Relaxed structures from a DFT study of these cases:
- an O vacancy near the interface of amorphous HfO2 on amorphous InGaZnO4
- an O vacancy with added F near the interface of amorphous HfO2 on amorphous InGaZnO4

They can include metastable forms and reference structures, such as a clean host or a free molecule. Learned potentials proposed many of the starting structures, and made any amorphous part.

A periodic cell (FGa20Hf40In20O160Zn20, net moment 1 μB), relaxed in r2SCAN:
261
Lattice="11 0 0 0 11 0 0 0 26.3517" pbc="T T T"
O 7.959 1.043 0.069
O 6.087 8.444 0.126
In 1.739 9.322 0.28
O 4.405 5.785 0.475
O 5.183 0.161 0.555
Ga 0.869 4.354 0.73
O 3.467 8.296 0.724
In 9.588 2.177 0.916
O 10.398 5.618 0.93
Zn 5.249 2.102 1.056
O 0.204 7.985 1.138
Zn 6.983 7.492 1.601
O 7.656 9.8 1.55
O 7.197 5.434 1.65
In 1.891 1.064 1.949
In 4.865 9.602 1.872
In 9.713 9.578 1.881
O 0.75 10.316 1.874
O 0.726 2.852 1.991
O 1.856 5.382 1.998
Zn 7.291 0.632 2.063
O 3.656 2.184 2.24
Ga 8.993 5.528 2.254
In 3.638 6.639 2.275
O 8.785 7.47 2.327
O 6.645 2.449 2.402
Ga 0.643 6.774 2.482
O 9.277 0.868 2.657
O 9.221 3.683 2.662
O 5.385 7.773 2.806
Zn 2.953 3.807 2.923
Zn 6.201 4.257 2.888
O 3.204 10.459 2.875
O 1.967 7.846 3.144
O 5.858 10.891 3.41
O 4.516 4.911 3.476
Ga 1.598 9.636 3.601
Zn 4.235 0.957 3.745
O 10.457 5.949 3.667
In 0.096 3.865 3.809
Zn 8.133 2.486 3.886
O 10.34 9.314 3.945
O 1.213 0.663 4.109
O 7.649 6.011 4.536
In 9.12 7.627 4.529
In 10.175 0.41 4.601
O 1.986 4.041 4.598
In 5.793 7.231 4.786
O 3.671 6.86 4.939
Ga 6.832 10.415 4.866
O 7.297 8.69 5.009
O 6.749 3.303 5.058
O 8.149 0.723 5.239
O 10.167 2.67 5.206
O 3.714 1.77 5.404
O 2.047 9.468 5.451
In 3.64 4.847 5.568
Ga 7.241 4.843 5.904
In 1.997 0.669 6.105
Zn 5.394 2.21 6.083
Ga 2.981 8.04 6.126
O 5.94 0.122 6.336
O 5.617 5.644 6.332
O 9.896 7.55 6.482
O 10.94 10.771 6.488
O 4.734 8.51 6.72
Zn 0.373 8.825 6.774
Ga 10.588 3.094 6.956
Ga 7.685 1.019 7.098
O 0.037 4.805 7.433
O 8.303 4.927 7.409
O 1.8 7.454 7.387
Ga 4.838 10.184 7.488
O 0.96 1.966 7.606
O 3.25 4.532 7.582
Ga 9.723 6.135 7.595
O 6.409 2.287 7.72
Zn 5.513 7 7.743
O 3.102 10.765 7.72
O 9.141 2.204 7.763
O 8.403 10.614 8.049
Zn 1.704 5.643 8.099
In 10.351 0.411 8.409
O 7.157 7.303 8.685
O 0.55 9.562 8.82
In 7.749 3.495 8.936
O 5.696 10.461 9.067
Zn 1.945 2.33 9.189
Ga 4.145 4.568 9.275
O 4.457 6.478 9.264
O 10.197 6.714 9.331
In 7.501 9.229 9.268
Ga 2.321 10.042 9.266
Zn 5.424 1.446 9.476
O 3.86 2.725 9.585
O 6.04 4.504 10.027
O 3.585 8.944 10.001
O 2.347 5.438 10.11
Ga 10.832 8.379 10.064
O 2.084 0.517 10.289
O 7.124 1.981 10.278
O 10.068 0.946 10.356
In 6.267 6.625 10.55
Ga 3.095 7.18 10.546
O 8.967 3.997 10.594
O 9.206 9.067 10.597
Ga 9.551 5.729 10.77
O 1.257 2.838 10.947
O 1.333 7.937 11.042
O 6.4 8.775 11.08
Ga 4.865 9.894 11.095
O 4.951 0.725 11.321
In 8.32 0.699 11.347
Zn 0.59 0.605 11.555
In 3.284 1.897 11.621
Ga 1.62 4.49 11.649
O 8.11 6.474 11.617
Zn 6.717 3.354 11.709
O 10.918 5.294 11.909
O 4.489 6.775 11.892
O 3.372 3.964 12.208
In 9.851 3.26 12.46
O 0.185 9.919 12.516
In 8.505 8.478 12.551
O 4.175 9.463 12.777
O 7.888 2.195 12.873
Ga 4.386 5.263 12.9
Ga 0.993 8.316 12.934
O 7.841 10.497 12.913
O 10.665 1.494 13.093
O 6.115 4.542 13.158
O 2.481 1.082 13.351
O 1.949 6.677 13.352
O 10.301 7.524 13.399
Zn 5.469 8.291 13.451
O 0.946 3.905 13.606
Zn 7.657 5.802 13.681
O 7.155 7.624 13.863
O 9.203 4.62 13.971
Zn 10.251 10.697 13.95
Hf 0.102 5.762 14.125
Zn 3.177 10.388 14.095
Hf 7.247 0.924 14.499
Hf 1.231 2.123 14.551
O 4.179 5.474 14.742
O 1.818 8.873 14.673
O 5.449 2.152 14.778
Hf 2.952 7.178 15.193
Hf 5.534 4.094 15.343
O 4.722 8.192 15.303
O 8.809 10.8 15.26
O 0.517 0.3 15.503
O 10.534 2.659 15.634
O 1.51 5.841 15.693
O 5.984 10.777 15.673
O 8.033 2.257 15.8
O 7.144 5.13 15.904
O 10.038 5.884 15.937
O 2.514 2.648 15.979
O 3.21 10.788 16.006
Hf 9.117 4.076 16.12
Hf 9.753 1.028 16.53
Hf 4.519 1.234 16.455
Hf 5.906 8.977 16.718
Hf 1.368 9.767 16.709
O 7.67 8.067 16.835
O 4.836 3.517 17.061
O 2.565 7.933 17.086
O 10.881 8.215 17.084
Hf 0.492 6.274 17.394
O 0.081 4.122 17.558
Hf 2.074 3.347 17.841
Hf 7.108 6.211 17.823
O 5.326 7.217 17.817
O 10.564 10.588 17.779
O 5.906 1.243 17.978
O 8.531 4.581 17.994
Hf 9.187 8.786 18.108
O 3.466 1.722 18.19
O 9.419 1.939 18.301
O 2.091 5.414 18.349
O 2.273 10.15 18.41
O 8.054 10.421 18.444
O 5.168 9.691 18.498
Hf 3.576 8.293 18.924
O 1.111 2.028 18.968
O 6.343 4.737 19.018
Hf 5.231 2.876 19.077
O 8.318 7.168 19.131
Hf 10.053 3.69 19.318
O 10.673 6.005 19.336
F 3.337 3.786 19.482
Hf 6.448 0.123 19.708
Hf 9.848 0.386 19.652
Hf 2.661 0.661 19.738
O 1.629 7.842 19.668
O 10.067 9.086 19.934
O 6.982 2.22 20.054
O 3.913 6.715 20.241
Hf 1.625 5.875 20.316
O 4.657 1.176 20.384
O 8.761 4.609 20.616
O 3.265 9.709 20.604
O 0.708 0.108 20.691
O 0.634 4.074 20.709
O 9.916 2.113 20.755
O 8.241 0.055 20.866
Hf 9.343 6.53 20.922
O 5.122 3.733 21.067
Hf 0.811 9.076 21.081
O 2.492 2.008 21.423
O 6.061 9.853 21.447
Hf 7.27 3.532 21.569
O 0.228 7.026 21.716
Hf 0.587 2.274 21.813
O 8.033 7.818 21.806
Hf 4.584 5.681 21.88
O 6.605 5.402 22.179
O 2.472 5.758 22.16
Hf 4.255 2.276 22.405
Hf 4.239 9.339 22.367
Hf 8.005 9.735 22.359
O 2.161 8.659 22.626
O 10.159 9.515 22.59
O 4.135 0.243 22.931
O 9.08 5.768 22.913
O 6.241 2.313 22.956
O 5.011 7.439 22.953
O 8.651 3.026 23.108
O 4.141 4.222 23.303
O 0.722 0.802 23.462
O 0.44 3.363 23.513
Hf 7.351 6.76 23.545
Hf 1.535 6.949 23.491
O 8.607 0.151 23.966
O 7.28 8.777 24.086
Hf 9.732 4.365 24.258
O 3.332 2.089 24.389
Hf 10.491 10.422 24.368
Hf 7.488 1.931 24.513
O 0.124 6.003 24.645
O 3.999 9.302 24.594
O 6.186 0.304 24.653
O 2.989 6.371 24.736
O 5.902 5.917 24.837
O 0.652 8.632 24.913
Hf 4.186 0.27 25.011
Hf 1.244 2.056 25.017
Hf 4.008 4.381 25.289
O 8.477 6.365 25.31
Hf 4.596 7.452 25.386
O 8.294 3.571 25.553
O 5.572 3.184 25.844
Hf 7.341 10.015 25.808
O 10.835 0.812 25.915
O 10.772 3.357 25.913
Hf 10.165 7.259 25.882
O 9.336 9.26 25.887
O 2.284 3.692 26.064
O 2.404 0.382 26.18
Zn 6.919 4.836 26.172

A periodic cell (FGa20Hf40In20O160Zn20, charge -1), relaxed in r2SCAN:
261
Lattice="11 0 0 0 11 0 0 0 26.3517" pbc="T T T"
O 7.934 0.985 0.07
O 6.115 8.373 0.067
In 1.764 9.29 0.264
O 5.174 0.105 0.538
O 4.44 5.702 0.451
Ga 0.924 4.346 0.719
O 3.485 8.257 0.729
In 9.552 2.178 0.879
O 10.417 5.601 0.921
Zn 5.249 2.055 1.012
O 0.231 7.964 1.122
O 7.643 9.744 1.544
Zn 7.012 7.482 1.579
O 7.216 5.407 1.67
In 1.91 1.04 1.936
In 4.872 9.562 1.862
In 9.722 9.58 1.853
O 0.772 10.292 1.865
Zn 7.286 0.587 2.033
O 0.809 2.86 2.005
O 1.88 5.377 1.989
O 3.687 2.154 2.227
Ga 9.018 5.504 2.245
In 3.67 6.595 2.221
O 8.817 7.447 2.303
O 6.66 2.424 2.357
Ga 0.664 6.764 2.471
O 9.285 0.846 2.627
O 9.25 3.654 2.65
O 5.409 7.738 2.784
Zn 2.959 3.771 2.913
Zn 6.2 4.219 2.877
O 3.222 10.435 2.874
O 1.987 7.822 3.152
O 5.873 10.869 3.397
O 4.523 4.885 3.47
Ga 1.617 9.611 3.587
Zn 4.254 0.933 3.732
O 10.478 5.93 3.657
Zn 8.139 2.457 3.842
In 0.121 3.849 3.799
O 10.348 9.307 3.926
O 1.233 0.646 4.097
O 7.681 6.008 4.532
In 9.145 7.618 4.509
In 10.196 0.402 4.578
O 2.007 4.027 4.599
In 5.819 7.216 4.766
Ga 6.859 10.406 4.848
O 3.704 6.852 4.943
O 6.768 3.298 5.021
O 7.32 8.68 4.995
O 8.172 0.723 5.216
O 10.2 2.653 5.199
O 3.735 1.75 5.392
O 2.062 9.454 5.447
In 3.662 4.839 5.554
Ga 7.268 4.829 5.886
In 2.016 0.655 6.093
Zn 5.416 2.205 6.061
Ga 3.011 8.034 6.122
O 5.966 0.13 6.308
O 5.648 5.63 6.322
O 9.929 7.543 6.464
O 10.96 10.767 6.472
O 4.762 8.516 6.707
Zn 0.404 8.821 6.76
Ga 10.618 3.082 6.945
Ga 7.711 1.024 7.079
O 0.065 4.796 7.417
O 8.328 4.926 7.393
O 1.829 7.444 7.383
Ga 4.87 10.192 7.467
O 0.989 1.956 7.6
O 3.275 4.508 7.568
Ga 9.754 6.128 7.577
O 6.441 2.299 7.693
Zn 5.554 7 7.721
O 3.13 10.758 7.712
O 9.167 2.205 7.757
O 8.434 10.609 8.012
Zn 1.734 5.629 8.082
In 10.376 0.402 8.396
O 7.176 7.32 8.686
O 0.595 9.562 8.804
In 7.767 3.505 8.925
O 5.735 10.484 9.031
Zn 1.987 2.324 9.176
O 4.461 6.495 9.219
Ga 4.175 4.58 9.258
O 10.224 6.705 9.313
In 7.52 9.252 9.257
Ga 2.365 10.049 9.272
Zn 5.44 1.429 9.478
O 3.897 2.732 9.592
O 6.06 4.535 10.004
Ga 10.865 8.371 10.037
O 2.366 5.43 10.086
O 3.619 8.97 10.058
O 2.105 0.525 10.281
O 10.079 0.937 10.338
O 7.123 2.008 10.271
Ga 3.11 7.181 10.52
O 8.978 4.007 10.598
In 6.267 6.66 10.553
O 9.245 9.067 10.564
Ga 9.568 5.74 10.766
O 1.297 2.831 10.936
O 1.357 7.947 11.029
O 6.443 8.805 11.071
Ga 4.894 9.872 11.191
O 4.96 0.711 11.327
In 8.337 0.755 11.354
Zn 0.602 0.616 11.542
In 3.309 1.913 11.623
Ga 1.635 4.488 11.626
O 8.126 6.492 11.601
Zn 6.721 3.411 11.692
O 4.481 6.787 11.83
O 10.95 5.312 11.893
O 3.379 3.988 12.233
In 9.832 3.306 12.5
In 8.54 8.5 12.509
O 0.206 9.943 12.529
O 7.866 2.241 12.871
Ga 4.367 5.333 12.903
Ga 1.03 8.344 12.934
O 4.276 9.496 12.906
O 7.862 10.527 12.901
O 10.634 1.504 13.064
O 6.114 4.6 13.139
O 2.465 1.068 13.323
O 1.998 6.732 13.368
O 10.341 7.547 13.38
O 0.941 3.906 13.598
Zn 7.665 5.848 13.697
Zn 5.587 8.467 13.742
O 7.238 7.676 13.869
Zn 10.209 10.699 13.941
O 9.216 4.69 13.964
Hf 0.167 5.798 14.122
Zn 3.207 10.438 14.176
Hf 7.212 0.957 14.506
Hf 1.199 2.101 14.509
O 4.229 5.569 14.743
O 1.856 8.924 14.694
O 5.419 2.183 14.788
Hf 5.558 4.146 15.315
Hf 3.015 7.266 15.259
O 8.765 10.824 15.255
O 0.471 0.308 15.508
O 4.78 8.278 15.502
O 10.531 2.686 15.603
O 1.574 5.868 15.689
O 5.957 10.845 15.714
O 8.03 2.295 15.775
O 2.517 2.634 15.922
O 7.147 5.146 15.928
O 10.113 5.928 15.916
Hf 9.137 4.162 16.127
O 3.161 10.889 16.077
Hf 9.699 1.085 16.503
Hf 4.516 1.311 16.494
Hf 1.323 9.771 16.723
O 7.693 7.905 16.845
O 4.843 3.605 17.031
Hf 6.064 9.098 16.966
O 2.515 7.949 17.128
O 10.868 8.221 17.099
Hf 0.549 6.3 17.401
O 0.026 4.126 17.499
Hf 1.95 3.331 17.712
O 10.369 10.579 17.744
O 5.918 1.416 17.985
O 8.564 4.606 17.975
Hf 7.067 6.12 17.991
O 5.338 7.45 18.034
Hf 9.125 8.736 18.099
O 7.604 10.112 18.248
O 9.354 1.912 18.312
O 3.455 2.017 18.327
O 2.115 5.262 18.284
O 2.11 10.237 18.446
O 4.974 9.982 18.523
O 1.004 2.009 18.905
Hf 3.655 8.44 19.01
Hf 5.28 3.056 19.054
O 6.106 4.884 19.163
O 8.344 7.143 19.195
Hf 10.015 3.689 19.281
O 10.723 5.975 19.323
Hf 6.426 0.209 19.703
Hf 10.011 0.402 19.658
O 1.812 7.703 19.738
Hf 2.653 0.735 19.77
O 10.166 9.123 19.87
O 6.995 2.277 20.084
O 3.51 4.779 20.212
Hf 1.683 5.681 20.342
O 4.649 1.242 20.415
O 8.779 4.618 20.592
O 3.123 9.855 20.627
O 4.396 7.594 20.725
O 8.305 10.971 20.665
O 0.737 0.17 20.763
O 9.879 2.124 20.785
O 0.57 4.037 20.76
Hf 9.395 6.53 20.947
Hf 0.929 9.051 21.023
F 5.245 3.564 21.151
O 2.473 2.089 21.403
O 6.098 9.948 21.456
Hf 7.423 3.514 21.635
Hf 4.547 5.686 21.656
O 0.219 7.083 21.759
O 8.045 7.8 21.796
Hf 0.551 2.258 21.864
O 6.56 5.321 22.139
O 2.561 6.042 22.158
Hf 4.279 9.168 22.275
Hf 8.035 9.735 22.303
Hf 4.235 2.135 22.444
O 2.165 8.729 22.648
O 10.166 9.568 22.557
O 4.108 0.152 22.91
O 9.034 5.693 22.898
O 6.247 2.287 22.953
O 8.674 2.987 23.187
O 4.114 4.196 23.189
O 5.141 7.433 23.181
O 0.731 0.806 23.484
O 0.434 3.367 23.547
Hf 7.286 6.725 23.52
Hf 1.524 7.033 23.525
O 8.593 0.16 23.944
O 7.403 8.758 24.061
Hf 9.729 4.379 24.317
Hf 10.471 10.427 24.346
O 3.346 2.044 24.377
O 6.169 0.243 24.635
Hf 7.425 1.915 24.557
O 0.101 6.016 24.637
O 3.951 9.232 24.609
O 5.912 5.767 24.834
O 2.957 6.336 24.762
O 0.639 8.637 24.91
Hf 4.171 0.171 24.979
Hf 1.25 2.046 25.041
Hf 4.054 4.325 25.177
O 8.474 6.315 25.298
Hf 4.609 7.374 25.342
O 8.323 3.521 25.634
O 5.614 3.075 25.761
Hf 7.338 9.963 25.776
O 10.815 0.822 25.92
O 10.803 3.357 25.94
Hf 10.146 7.248 25.887
O 9.352 9.262 25.908
O 2.324 3.674 26.033
O 2.397 0.363 26.172
Zn 6.922 4.797 26.202

A periodic cell (FGa20Hf40In20O160Zn20, charge +1), relaxed in HSE06:
261
Lattice="11 0 0 0 11 0 0 0 26.3517" pbc="T T T"
O 8.013 1.107 0.048
O 6.107 8.487 0.145
In 1.728 9.351 0.309
O 4.363 5.859 0.502
O 5.198 0.179 0.573
Ga 0.821 4.348 0.733
O 3.461 8.353 0.744
O 10.388 5.636 0.919
In 9.655 2.113 0.978
Zn 5.227 2.112 1.105
O 0.182 8.007 1.146
O 7.716 9.845 1.522
O 7.2 5.431 1.648
Zn 6.972 7.478 1.604
In 4.864 9.624 1.886
In 9.72 9.551 1.923
O 0.741 10.326 1.897
In 1.897 1.058 1.989
O 0.708 2.833 1.987
O 1.835 5.381 1.986
Zn 7.298 0.65 2.066
O 3.631 2.182 2.283
Ga 8.991 5.527 2.251
In 3.616 6.668 2.311
O 8.769 7.47 2.346
O 6.634 2.445 2.445
Ga 0.628 6.771 2.469
O 9.275 0.877 2.705
O 9.23 3.688 2.665
O 5.377 7.789 2.804
Zn 2.945 3.832 2.913
Zn 6.208 4.264 2.906
O 3.202 10.459 2.889
O 1.948 7.846 3.132
O 5.87 10.877 3.419
O 4.51 4.923 3.473
Ga 1.602 9.635 3.611
O 10.452 5.946 3.655
Zn 4.241 0.948 3.769
In 0.09 3.869 3.818
Zn 8.147 2.49 3.91
O 10.32 9.302 3.966
O 1.202 0.645 4.131
O 7.643 6.001 4.544
In 9.107 7.61 4.542
In 10.175 0.39 4.631
O 1.979 4.06 4.589
In 5.799 7.226 4.771
O 3.677 6.879 4.919
Ga 6.838 10.404 4.88
O 7.29 8.676 5.008
O 6.756 3.297 5.091
O 10.169 2.667 5.206
O 8.158 0.697 5.269
O 3.72 1.73 5.437
O 2.038 9.458 5.45
In 3.628 4.877 5.546
Ga 7.231 4.846 5.921
In 1.996 0.649 6.112
Zn 5.403 2.196 6.105
Ga 2.984 8.044 6.119
O 5.61 5.661 6.311
O 5.95 0.105 6.351
O 9.889 7.51 6.482
O 10.936 10.746 6.51
O 4.723 8.511 6.718
Zn 0.362 8.795 6.775
Ga 10.584 3.064 6.96
Ga 7.689 0.994 7.118
O 0.027 4.776 7.435
O 8.284 4.913 7.433
O 1.802 7.429 7.358
O 3.272 4.527 7.55
Ga 4.836 10.175 7.491
O 0.955 1.938 7.594
Ga 9.72 6.103 7.602
O 6.421 2.257 7.749
Zn 5.502 7.005 7.733
O 3.096 10.741 7.717
O 9.146 2.183 7.782
Zn 1.709 5.615 8.058
O 8.399 10.6 8.085
In 10.344 0.38 8.422
O 7.134 7.314 8.691
O 0.544 9.525 8.836
In 7.75 3.467 8.952
O 5.686 10.434 9.075
Zn 1.962 2.283 9.165
Ga 4.156 4.553 9.247
O 4.455 6.455 9.253
O 10.186 6.68 9.34
In 7.5 9.217 9.291
Ga 2.311 10.022 9.254
Zn 5.435 1.426 9.488
O 3.861 2.72 9.574
O 6.042 4.495 10.026
O 3.563 8.922 9.999
O 2.344 5.424 10.08
Ga 10.835 8.338 10.074
O 2.075 0.49 10.279
O 7.128 1.964 10.311
O 10.059 0.891 10.369
In 6.253 6.62 10.525
Ga 3.091 7.16 10.528
O 8.957 3.972 10.624
O 9.206 9.012 10.609
Ga 9.548 5.703 10.78
O 1.256 2.8 10.918
O 1.325 7.893 11.074
O 6.391 8.766 11.086
Ga 4.85 9.875 11.08
O 4.924 0.706 11.315
In 8.328 0.704 11.379
Zn 0.588 0.574 11.565
In 3.268 1.878 11.593
Ga 1.614 4.454 11.572
O 8.091 6.451 11.597
Zn 6.721 3.338 11.721
O 10.931 5.257 11.899
O 4.472 6.748 11.866
O 3.344 3.943 12.2
In 9.853 3.254 12.469
O 0.167 9.895 12.538
In 8.525 8.458 12.553
O 4.169 9.441 12.762
O 7.895 2.183 12.909
Ga 4.371 5.242 12.865
O 7.904 10.489 12.945
Ga 0.956 8.289 12.953
O 10.654 1.496 13.111
O 6.093 4.52 13.175
O 2.437 1.044 13.296
O 1.925 6.665 13.433
O 10.295 7.461 13.393
Zn 5.474 8.296 13.45
O 0.938 3.869 13.586
Zn 7.641 5.805 13.572
O 7.162 7.621 13.848
O 9.188 4.651 13.942
Zn 3.115 10.345 14.045
Zn 10.238 10.69 13.961
Hf 0.173 5.704 14.123
Hf 7.293 0.902 14.539
Hf 1.241 2.102 14.531
O 4.196 5.511 14.697
O 1.78 8.854 14.692
O 5.516 2.185 14.831
Hf 2.957 7.176 15.215
Hf 5.492 4.131 15.346
O 4.704 8.194 15.297
O 8.841 10.8 15.311
O 0.535 0.33 15.51
O 10.595 2.745 15.681
O 5.966 10.789 15.67
O 8.102 2.227 15.847
O 2.712 2.637 15.793
O 1.702 5.644 15.814
O 10.222 5.802 15.931
Hf 9.061 4.107 16.028
O 7.101 5.086 15.962
O 3.188 10.771 15.964
Hf 4.481 1.217 16.361
Hf 9.825 1.071 16.533
Hf 5.902 8.95 16.732
Hf 1.382 9.78 16.738
O 7.664 8.085 16.878
O 4.646 3.67 17.084
O 2.483 7.928 17.07
O 10.851 8.22 17.092
Hf 0.58 6.341 17.426
Hf 2.387 3.765 17.509
O 0.429 4.114 17.719
O 5.284 7.254 17.81
O 10.597 10.594 17.795
O 8.74 4.664 17.895
Hf 7.099 6.121 17.938
O 5.705 1.348 17.978
Hf 9.166 8.807 18.099
O 3.283 1.628 18.165
O 1.851 1.858 18.302
O 9.649 1.98 18.313
O 2.289 5.667 18.384
O 2.38 10.095 18.411
O 5.215 9.712 18.51
O 8.089 10.512 18.457
Hf 3.601 8.242 18.917
Hf 5.305 3.066 19.11
O 6.247 4.806 19.052
O 8.332 7.179 19.156
Hf 10.114 3.792 19.284
O 10.739 6.025 19.339
F 3.316 3.749 19.385
Hf 6.432 0.167 19.711
Hf 9.822 0.379 19.662
O 1.636 7.895 19.708
Hf 2.807 0.487 19.867
O 7.006 2.27 20.028
O 10.03 9.116 19.95
Hf 1.671 5.924 20.35
O 3.9 6.737 20.317
O 4.694 1.195 20.398
O 0.783 0.115 20.578
O 8.79 4.641 20.589
O 3.399 9.674 20.609
O 10.059 2.133 20.688
O 0.738 4.05 20.651
O 8.231 0.119 20.892
Hf 9.346 6.561 20.93
O 5.081 3.735 21.104
Hf 0.757 9.085 21.108
O 2.506 1.977 21.385
O 6.091 9.886 21.447
Hf 7.303 3.563 21.572
O 0.233 7.042 21.726
O 8.045 7.832 21.829
Hf 0.626 2.326 21.858
Hf 4.593 5.679 21.922
O 6.608 5.397 22.204
O 2.471 5.775 22.201
Hf 4.266 2.288 22.436
Hf 4.293 9.326 22.415
Hf 8.005 9.751 22.355
O 2.176 8.695 22.606
O 10.186 9.538 22.579
O 4.171 0.25 22.941
O 9.06 5.768 22.896
O 6.267 2.357 22.956
O 8.735 2.99 23.024
O 5.062 7.45 22.955
O 4.136 4.226 23.342
O 0.716 0.836 23.457
O 0.477 3.407 23.54
Hf 1.547 6.993 23.512
Hf 7.332 6.787 23.563
O 8.628 0.145 23.953
O 7.259 8.821 24.074
Hf 9.729 4.392 24.23
O 3.305 2.072 24.383
Hf 10.509 10.426 24.378
Hf 7.562 1.925 24.456
O 0.121 6.03 24.63
O 4.031 9.323 24.599
O 6.205 0.363 24.678
O 2.997 6.428 24.745
O 5.886 5.963 24.872
O 0.679 8.656 24.924
Hf 4.2 0.289 25.031
Hf 1.246 2.062 25.034
Hf 3.958 4.451 25.324
O 8.48 6.437 25.287
O 8.201 3.655 25.385
Hf 4.602 7.492 25.448
O 9.348 9.27 25.843
Hf 7.367 10.048 25.807
O 10.869 0.786 25.918
O 10.703 3.335 25.924
Hf 10.167 7.281 25.872
O 5.457 3.278 25.961
O 2.233 3.718 26.052
O 2.42 0.392 26.206
Zn 6.862 4.815 26.185
